Relaxed crystal structures

Sr2GeSe4 (Ama2), relaxed in r2SCAN:
{"group": "Ama2", "cell": {"a": 10.368, "b": 10.666, "c": 7.456}, "sites": [["Sr", "4a", 0, 0, 0], ["Sr", "4b", 0.25, 0.1899, 0.4461], ["Ge", "4b", 0.25, 0.273, 0.9634], ["Se", "4b", 0.25, 0.076, 0.8132], ["Se", "4b", 0.25, 0.4286, 0.7354], ["Se", "8c", 0.0624, 0.2795, 0.1439]]}

PdRh2Se4 (Fd-3m), relaxed in r2SCAN:
{"group": "Fd-3m", "origin": 2, "cell": {"a": 10.396}, "sites": [["Pd", "8a", 0.125, 0.125, 0.125], ["Rh", "16d", 0.5, 0.5, 0.5], ["Se", "32e", 0.2613, 0.2613, 0.2613]]}

PdRh2Se4 (C2/m), relaxed in r2SCAN:
{"group": "I2/m", "cell": {"a": 6.388, "b": 3.704, "c": 11.415, "beta": 91.56}, "sites": [["Pd", "2a", 0, 0, 0], ["Rh", "4i", 0.9832, 0, 0.2623], ["Se", "4i", 0.3431, 0, 0.3592], ["Se", "4i", 0.3313, 0, 0.8722]]}

Sr2SnSe4 (Ama2), relaxed in r2SCAN:
{"group": "Ama2", "cell": {"a": 10.546, "b": 10.819, "c": 7.58}, "sites": [["Sr", "4a", 0, 0, 0], ["Sr", "4b", 0.25, 0.1924, 0.4565], ["Sn", "4b", 0.25, 0.2747, 0.9708], ["Se", "4b", 0.25, 0.0663, 0.8099], ["Se", "4b", 0.25, 0.4384, 0.7321], ["Se", "8c", 0.0543, 0.2726, 0.1651]]}

CaLa2Se4 (I-42d), relaxed in r2SCAN:
{"group": "I-42d", "cell": {"a": 9.03, "c": 9.117}, "sites": [["Ca", "4a", 0, 0, 0], ["La", "8d", 0.3703, 0.25, 0.125], ["Se", "16e", 0.0723, 0.1808, 0.3038]]}
